Relaxed structures: R3m InGaZnO4(11-20) on Fm-3m LiF(100)

2 cells of InGaZnO4(11-20) on 12 of LiF(100), with [1-10-1] along [011]; the film is strained by +0.9% and −4.9% in the plane and +2.3% along its normal. The learned potential PET-MAD placed the film on the substrate, for up to three pairs of terminations. DFT then relaxed up to 6 Å on each side of the interface, with the rest of the substrate held and the rest of the film rigid, and the same atoms of each slab alone.

The interface (108 F, 22 Ga, 22 In, 108 Li, 88 O and 22 Zn atoms), relaxed in r2SCAN+rVV10:
370
Lattice="-8.4139 0 0 -2.8046 -11.2186 0 0 0 50.4" pbc="T T F"
F -9.812 -9.817 7.509
F -7.007 -9.817 7.509
F -4.202 -9.817 7.509
F -9.812 -7.012 7.509
F -7.007 -7.012 7.509
F -4.202 -7.012 7.509
F -7.007 -4.207 7.509
F -4.202 -4.207 7.509
F -1.398 -4.207 7.509
F -7.007 -1.403 7.509
F -4.202 -1.403 7.509
F -1.398 -1.403 7.509
Li -8.412 -8.416 7.591
Li -5.608 -8.416 7.591
Li -2.803 -8.416 7.591
Li -8.412 -5.611 7.591
Li -5.608 -5.611 7.591
Li -2.803 -5.611 7.591
Li -8.412 -2.807 7.591
Li -5.608 -2.807 7.591
Li -2.803 -2.807 7.591
Li -8.412 -0.002 7.591
Li -5.608 -0.002 7.591
Li -2.803 -0.002 7.591
Li -9.812 -9.815 9.525
Li -7.007 -9.815 9.525
Li -4.203 -9.815 9.525
F -8.411 -8.415 9.535
F -5.607 -8.415 9.535
F -2.802 -8.415 9.535
Li -9.812 -7.01 9.525
Li -7.007 -7.01 9.525
Li -4.203 -7.01 9.525
F -8.411 -5.61 9.535
F -5.607 -5.61 9.535
F -2.802 -5.61 9.535
Li -7.007 -4.205 9.525
Li -4.203 -4.205 9.525
Li -1.398 -4.205 9.525
F -8.411 -2.805 9.535
F -5.607 -2.805 9.535
F -2.802 -2.805 9.535
Li -7.007 -1.401 9.525
Li -4.203 -1.401 9.525
Li -1.398 -1.401 9.525
F -8.411 -0.001 9.535
F -5.607 -0.001 9.535
F -2.802 -0.001 9.535
F -9.816 -9.816 11.524
F -7.012 -9.816 11.524
F -4.207 -9.816 11.524
Li -8.414 -8.414 11.524
Li -5.609 -8.414 11.524
Li -2.805 -8.414 11.524
F -9.816 -7.012 11.524
F -7.012 -7.012 11.524
F -4.207 -7.012 11.524
Li -8.414 -5.609 11.524
Li -5.609 -5.609 11.524
Li -2.805 -5.609 11.524
F -7.012 -4.207 11.524
F -4.207 -4.207 11.524
F -1.402 -4.207 11.524
Li -8.414 -2.805 11.524
Li -5.609 -2.805 11.524
Li -2.805 -2.805 11.524
F -7.012 -1.402 11.524
F -4.207 -1.402 11.524
F -1.402 -1.402 11.524
Li -5.609 0 11.524
Li -2.805 0 11.524
Li 0 0 11.524
Li -9.816 -9.816 13.508
Li -7.012 -9.816 13.508
Li -4.207 -9.816 13.508
F -8.414 -8.414 13.508
F -5.609 -8.414 13.508
F -2.805 -8.414 13.508
Li -9.816 -7.012 13.508
Li -7.012 -7.012 13.508
Li -4.207 -7.012 13.508
F -8.414 -5.609 13.508
F -5.609 -5.609 13.508
F -2.805 -5.609 13.508
Li -7.012 -4.207 13.508
Li -4.207 -4.207 13.508
Li -1.402 -4.207 13.508
F -8.414 -2.805 13.508
F -5.609 -2.805 13.508
F -2.805 -2.805 13.508
Li -7.012 -1.402 13.508
Li -4.207 -1.402 13.508
Li -1.402 -1.402 13.508
F -5.609 0 13.508
F -2.805 0 13.508
F 0 0 13.508
F -9.816 -9.816 15.491
F -7.012 -9.816 15.491
F -4.207 -9.816 15.491
Li -8.414 -8.414 15.491
Li -5.609 -8.414 15.491
Li -2.805 -8.414 15.491
F -9.816 -7.012 15.491
F -7.012 -7.012 15.491
F -4.207 -7.012 15.491
Li -8.414 -5.609 15.491
Li -5.609 -5.609 15.491
Li -2.805 -5.609 15.491
F -7.012 -4.207 15.491
F -4.207 -4.207 15.491
F -1.402 -4.207 15.491
Li -8.414 -2.805 15.491
Li -5.609 -2.805 15.491
Li -2.805 -2.805 15.491
F -7.012 -1.402 15.491
F -4.207 -1.402 15.491
F -1.402 -1.402 15.491
Li -5.609 0 15.491
Li -2.805 0 15.491
Li 0 0 15.491
Li -9.816 -9.816 17.474
Li -7.012 -9.816 17.474
Li -4.207 -9.816 17.474
F -8.414 -8.414 17.474
F -5.609 -8.414 17.474
F -2.805 -8.414 17.474
Li -9.816 -7.012 17.474
Li -7.012 -7.012 17.474
Li -4.207 -7.012 17.474
F -8.414 -5.609 17.474
F -5.609 -5.609 17.474
F -2.805 -5.609 17.474
Li -7.012 -4.207 17.474
Li -4.207 -4.207 17.474
Li -1.402 -4.207 17.474
F -8.414 -2.805 17.474
F -5.609 -2.805 17.474
F -2.805 -2.805 17.474
Li -7.012 -1.402 17.474
Li -4.207 -1.402 17.474
Li -1.402 -1.402 17.474
F -5.609 0 17.474
F -2.805 0 17.474
F 0 0 17.474
Li -5.614 -2.805 19.449
F -1.413 -1.4 19.447
Li -8.419 -11.213 19.472
Li -5.624 -11.214 19.454
Li -2.804 -11.215 19.456
F -9.824 -9.812 19.473
F -7.011 -9.81 19.474
F -4.209 -9.812 19.461
Li -8.419 -8.41 19.479
Li -5.617 -8.413 19.468
Li -2.798 -8.41 19.46
F -9.816 -7.009 19.465
F -7.008 -7.019 19.471
F -4.203 -7.011 19.466
Li -8.414 -5.612 19.464
Li -5.617 -5.614 19.469
Li -2.79 -5.598 19.473
F -7.008 -4.215 19.453
F -4.204 -4.215 19.468
F -1.405 -4.202 19.464
Li -8.413 -2.811 19.457
Li -2.812 -2.818 19.463
F -7.016 -1.391 19.453
F -4.206 -1.403 19.459
Li -4.213 -9.813 21.42
Li -4.194 -6.986 21.414
F -8.394 -5.6 21.433
Li -7.036 -4.189 21.431
F -8.425 -2.782 21.411
F -5.617 -2.816 21.386
Li -4.228 -1.396 21.435
Li -1.394 -1.444 21.366
F -2.809 -0.025 21.44
F -8.417 -11.195 21.452
Li -9.794 -9.825 21.486
Li -7.06 -9.78 21.494
F -8.431 -8.412 21.475
F -5.59 -8.409 21.485
F -2.809 -8.394 21.464
Li -6.997 -7.058 21.498
Li -9.82 -6.988 21.468
F -5.601 -5.648 21.483
F -2.799 -5.597 21.471
Li -4.193 -4.257 21.466
Li -1.381 -4.158 21.516
F -2.795 -2.797 21.494
Li -7.054 -1.379 21.457
F -0.038 -0.009 21.461
Li -5.628 -2.823 23.21
Li -5.689 -11.149 23.296
F -4.208 -9.847 23.315
Li -8.378 -5.588 23.292
Li -2.766 -8.455 23.36
F -9.819 -6.942 23.4
F -6.979 -4.215 23.426
F -4.262 -4.248 23.422
F -4.264 -1.427 23.388
F -7.041 -1.336 23.364
Li -2.854 -11.14 23.478
F -7.023 -9.822 23.534
F -6.984 -7.074 23.487
Li -5.687 -5.594 23.524
F -1.294 -4.137 23.522
Li -2.948 -2.902 23.513
F -9.852 -9.813 23.57
Li -5.548 -8.555 23.561
Li -5.581 -0.005 23.59
Li -8.53 -8.352 23.663
Li -2.658 -5.467 23.685
F -4.1 -6.989 23.772
Li -8.165 -2.829 23.928
F -1.634 -1.428 23.876
O -5.191 -8.664 25.724
O -8.642 -7.781 25.763
O -2.471 -5.456 25.813
O -3.687 -2.806 25.841
O -7.294 -2.338 25.763
O -5.312 -0.489 25.937
O -3.529 -11.07 25.965
Ga -6.848 -7.954 26.035
In -4.027 -6.858 25.983
O -6.173 -6.198 25.958
In -2.19 -1.314 25.973
Zn -9.117 -5.968 26.143
Ga -5.454 -2.348 26.067
Zn -7.325 -0.299 26.093
O -2.977 -8.059 27.448
In -4.336 -9.742 27.458
Zn -9.485 -8.482 27.491
O -8.143 -4.95 27.467
In -2.975 -4.114 27.491
Zn -8.02 -2.939 27.505
O -3.028 -0.136 27.534
Ga -7.667 -10.853 27.563
O -7.167 -9.005 27.626
Ga -6.246 -5.274 27.578
O -5.769 -3.412 27.638
O -1.5 -2.539 27.555
O -9.546 -10.413 27.671
O -4.404 -5.668 27.763
O -3.674 -10.877 29.233
O -5.076 -8.521 29.222
O -8.83 -7.669 29.215
O -2.204 -5.247 29.238
O -3.675 -2.917 29.239
O -7.401 -2.057 29.218
In -2.248 -1.303 29.248
Ga -6.925 -8.088 29.266
In -3.585 -6.923 29.259
O -6.566 -6.194 29.266
Zn -8.752 -5.68 29.27
Ga -5.512 -2.463 29.279
O -5.073 -0.593 29.258
Zn -7.399 -0.067 29.293
Ga -7.63 -10.886 30.931
O -9.496 -10.45 30.931
In -4.353 -9.711 30.932
O -7.184 -9 30.931
Zn -9.447 -8.45 30.932
O -2.929 -8.067 30.932
O -4.397 -5.727 30.932
Ga -6.227 -5.277 30.931
O -8.094 -4.84 30.931
In -2.95 -4.102 30.932
O -5.781 -3.391 30.931
Zn -8.045 -2.84 30.932
O -1.527 -2.457 30.932
O -2.994 -0.117 30.932
O -3.631 -10.871 32.625
O -5.098 -8.531 32.625
Ga -6.928 -8.081 32.623
O -8.795 -7.645 32.623
In -3.652 -6.906 32.625
O -6.483 -6.195 32.623
Zn -8.746 -5.645 32.624
O -2.228 -5.262 32.625
O -3.696 -2.922 32.625
Ga -5.526 -2.472 32.623
O -7.393 -2.036 32.623
In -2.249 -1.297 32.625
O -5.08 -0.586 32.623
Zn -7.344 -0.036 32.624
Ga -7.63 -10.886 34.316
O -9.496 -10.45 34.316
In -4.353 -9.711 34.317
O -7.184 -9 34.316
Zn -9.447 -8.45 34.317
O -2.929 -8.067 34.317
O -4.397 -5.727 34.317
Ga -6.227 -5.277 34.316
O -8.094 -4.84 34.316
In -2.95 -4.102 34.317
O -5.781 -3.391 34.316
Zn -8.045 -2.84 34.317
O -1.527 -2.457 34.317
O -2.994 -0.117 34.317
O -3.631 -10.871 36.01
O -5.098 -8.531 36.01
Ga -6.928 -8.081 36.009
O -8.795 -7.645 36.009
In -3.652 -6.906 36.01
O -6.483 -6.195 36.009
Zn -8.746 -5.645 36.009
O -2.228 -5.262 36.01
O -3.696 -2.922 36.01
Ga -5.526 -2.472 36.009
O -7.393 -2.036 36.009
In -2.249 -1.297 36.01
O -5.08 -0.586 36.009
Zn -7.344 -0.036 36.009
Ga -7.63 -10.886 37.701
O -9.496 -10.45 37.701
In -4.353 -9.711 37.703
O -7.184 -9 37.701
Zn -9.447 -8.45 37.702
O -2.929 -8.067 37.702
O -4.397 -5.727 37.703
Ga -6.227 -5.277 37.701
O -8.094 -4.84 37.701
In -2.95 -4.102 37.703
O -5.781 -3.391 37.701
Zn -8.045 -2.84 37.702
O -1.527 -2.457 37.702
O -2.994 -0.117 37.703
O -3.585 -10.85 39.387
O -5.084 -8.506 39.406
Ga -6.933 -8.088 39.369
O -8.845 -7.688 39.438
In -3.573 -6.922 39.362
O -6.59 -6.187 39.378
Zn -8.731 -5.685 39.381
O -2.183 -5.241 39.387
O -3.682 -2.897 39.406
Ga -5.53 -2.479 39.369
O -7.442 -2.079 39.438
In -2.171 -1.312 39.362
O -5.188 -0.578 39.378
Zn -7.329 -0.076 39.381
O -4.407 -5.652 40.837
O -3.005 -0.043 40.837
O -7.207 -9.004 41.024
O -5.805 -3.395 41.024
Ga -7.65 -10.868 41.064
In -4.352 -9.728 41.146
O -2.942 -8.095 41.136
Ga -6.248 -5.259 41.064
In -2.95 -4.119 41.146
O -1.539 -2.486 41.136
O -9.544 -10.513 41.196
Zn -9.445 -8.509 41.202
O -8.142 -4.904 41.196
Zn -8.042 -2.9 41.202
Zn -9.056 -5.962 42.526
Zn -7.654 -0.352 42.526
Ga -6.823 -7.952 42.605
In -3.998 -6.837 42.594
Ga -5.42 -2.342 42.605
In -2.596 -1.228 42.594
O -6.156 -6.19 42.686
O -4.753 -0.581 42.686
O -3.838 -11.12 42.76
O -2.435 -5.51 42.76
O -5.126 -8.601 42.884
O -8.609 -7.757 42.905
O -3.723 -2.991 42.884
O -7.207 -2.148 42.905

The strained slab of R3m InGaZnO4(11-20) alone (22 Ga, 22 In, 88 O and 22 Zn atoms), relaxed in r2SCAN+rVV10:
154
Lattice="-8.4139 0 0 -2.8046 -11.2186 0 0 0 30.24" pbc="T T F"
O -8.614 -7.754 6.532
O -7.211 -2.145 6.533
O -5.131 -8.603 6.558
O -3.728 -2.994 6.558
O -3.841 -11.121 6.676
O -2.439 -5.512 6.676
Ga -6.828 -7.954 6.832
In -4.003 -6.836 6.847
O -6.17 -6.197 6.759
Ga -5.425 -2.345 6.832
In -2.601 -1.227 6.847
O -4.768 -0.587 6.759
Zn -9.055 -5.954 6.905
Zn -7.653 -0.345 6.906
O -9.551 -10.506 8.242
Zn -9.458 -8.503 8.232
O -8.149 -4.897 8.242
Zn -8.056 -2.894 8.232
In -4.354 -9.729 8.295
O -2.951 -8.092 8.296
In -2.952 -4.12 8.295
O -1.549 -2.483 8.296
Ga -7.656 -10.866 8.374
O -7.21 -9.004 8.412
Ga -6.253 -5.256 8.374
O -5.808 -3.394 8.412
O -4.412 -5.658 8.597
O -3.01 -0.049 8.597
O -3.594 -10.848 10.049
O -5.091 -8.505 10.03
O -8.848 -7.687 9.997
O -2.192 -5.239 10.049
O -3.688 -2.895 10.03
O -7.445 -2.078 9.996
Ga -6.939 -8.086 10.065
In -3.572 -6.923 10.075
O -6.597 -6.185 10.058
Zn -8.741 -5.681 10.055
Ga -5.537 -2.476 10.065
In -2.17 -1.314 10.075
O -5.194 -0.575 10.058
Zn -7.339 -0.072 10.055
Ga -7.636 -10.885 11.734
O -9.502 -10.449 11.734
In -4.359 -9.71 11.736
O -7.19 -8.999 11.734
Zn -9.453 -8.449 11.735
O -2.935 -8.066 11.735
O -4.403 -5.726 11.736
Ga -6.233 -5.276 11.734
O -8.1 -4.839 11.734
In -2.956 -4.101 11.736
O -5.787 -3.39 11.734
Zn -8.051 -2.839 11.735
O -1.533 -2.456 11.735
O -3 -0.116 11.736
O -3.636 -10.87 13.428
O -5.104 -8.53 13.428
Ga -6.934 -8.08 13.427
O -8.801 -7.644 13.427
In -3.658 -6.905 13.428
O -6.488 -6.194 13.427
Zn -8.752 -5.644 13.428
O -2.234 -5.261 13.428
O -3.702 -2.921 13.428
Ga -5.532 -2.471 13.427
O -7.399 -2.035 13.427
In -2.255 -1.296 13.428
O -5.086 -0.585 13.427
Zn -7.35 -0.035 13.428
Ga -7.636 -10.885 15.119
O -9.502 -10.449 15.119
In -4.359 -9.71 15.121
O -7.19 -8.999 15.12
Zn -9.453 -8.449 15.12
O -2.935 -8.066 15.121
O -4.403 -5.726 15.121
Ga -6.233 -5.276 15.119
O -8.1 -4.839 15.119
In -2.956 -4.101 15.121
O -5.787 -3.39 15.12
Zn -8.051 -2.839 15.12
O -1.533 -2.456 15.121
O -3 -0.116 15.121
O -3.636 -10.87 16.813
O -5.104 -8.53 16.814
Ga -6.934 -8.08 16.812
O -8.801 -7.644 16.812
In -3.658 -6.905 16.813
O -6.488 -6.194 16.812
Zn -8.752 -5.644 16.813
O -2.234 -5.261 16.813
O -3.702 -2.921 16.814
Ga -5.532 -2.471 16.812
O -7.399 -2.035 16.812
In -2.255 -1.296 16.813
O -5.086 -0.585 16.812
Zn -7.35 -0.035 16.813
Ga -7.636 -10.885 18.505
O -9.502 -10.449 18.505
In -4.359 -9.71 18.506
O -7.19 -8.999 18.505
Zn -9.453 -8.449 18.506
O -2.935 -8.066 18.506
O -4.403 -5.726 18.506
Ga -6.233 -5.276 18.505
O -8.1 -4.839 18.505
In -2.956 -4.101 18.506
O -5.787 -3.39 18.505
Zn -8.051 -2.839 18.506
O -1.533 -2.456 18.506
O -3 -0.116 18.506
O -3.591 -10.849 20.191
O -5.09 -8.505 20.209
Ga -6.939 -8.087 20.172
O -8.851 -7.687 20.242
In -3.579 -6.921 20.166
O -6.596 -6.186 20.181
Zn -8.737 -5.684 20.184
O -2.189 -5.24 20.191
O -3.688 -2.896 20.209
Ga -5.536 -2.478 20.172
O -7.448 -2.078 20.242
In -2.177 -1.312 20.166
O -5.194 -0.577 20.181
Zn -7.335 -0.075 20.184
O -4.413 -5.651 21.64
O -3.011 -0.042 21.64
O -7.213 -9.003 21.828
O -5.811 -3.394 21.828
Ga -7.656 -10.867 21.867
In -4.358 -9.727 21.95
O -2.948 -8.094 21.939
Ga -6.253 -5.258 21.867
In -2.955 -4.118 21.95
O -1.545 -2.485 21.939
O -9.55 -10.512 22
Zn -9.451 -8.508 22.006
O -8.148 -4.903 22
Zn -8.048 -2.899 22.006
Zn -9.062 -5.961 23.329
Zn -7.66 -0.351 23.329
Ga -6.829 -7.951 23.408
In -4.004 -6.836 23.398
Ga -5.426 -2.341 23.408
In -2.602 -1.227 23.398
O -6.162 -6.189 23.49
O -4.759 -0.58 23.49
O -3.844 -11.118 23.563
O -2.441 -5.509 23.563
O -5.131 -8.6 23.688
O -8.615 -7.756 23.709
O -3.729 -2.99 23.688
O -7.213 -2.147 23.709
